Relaxed structures from a DFT study of a free-standing (010) film of 8 cation layers cut from non-polar orthorhombic (Pbcn) Hf0.5Zr0.5O2; indexed on a 4.9 × 5.7 × 5.2 Å cell, Hf and Zr in alternate planes, bare

They can include metastable forms, forms that only their symmetry keeps from distorting, and reference structures, such as a clean host or a free molecule. Many lattices were held, and may come from another functional. Learned potentials proposed many of the starting structures, and made any amorphous part.

A film (8 Hf, 32 O and 8 Zr atoms), relaxed in r2SCAN+rVV10:
48
Lattice="4.9491 0 0 0 5.2088 0 0 0 35.5" pbc="T T F"
O 1.194 0.135 6.988
O 3.743 2.495 6.987
Hf 4.944 3.918 7.713
Zr 2.471 1.313 8.04
O 1.331 2.905 8.722
O 3.609 4.932 8.724
O 1.317 0.318 9.775
O 3.621 2.31 9.774
Hf 2.468 3.917 10.331
Zr 4.943 1.313 10.97
O 1.125 2.987 11.512
O 3.805 4.853 11.515
O 1.112 0.373 12.626
O 3.818 2.256 12.625
Hf 4.941 3.918 13.126
Zr 2.468 1.311 13.835
O 1.334 2.997 14.336
O 3.597 4.834 14.338
O 1.348 0.379 15.475
O 3.579 2.243 15.477
Hf 2.462 3.915 15.957
Zr 4.938 1.31 16.684
O 1.119 3.001 17.174
O 3.804 4.83 17.175
O 1.1 0.381 18.323
O 3.823 2.241 18.322
Hf 4.936 3.915 18.799
Zr 2.463 1.31 19.529
O 1.329 3 20.018
O 3.594 4.829 20.019
O 1.348 0.379 21.165
O 3.572 2.241 21.165
Hf 2.46 3.914 21.646
Zr 4.935 1.31 22.365
O 1.119 2.997 22.866
O 3.798 4.835 22.867
O 1.097 0.373 23.999
O 3.82 2.25 23.998
Hf 4.934 3.915 24.509
Zr 2.46 1.311 25.176
O 1.315 2.961 25.709
O 3.604 4.869 25.71
O 1.322 0.308 26.809
O 3.598 2.312 26.809
Hf 2.46 3.914 27.421
Zr 4.934 1.31 27.855
O 1.21 2.769 28.513
O 3.71 5.059 28.513
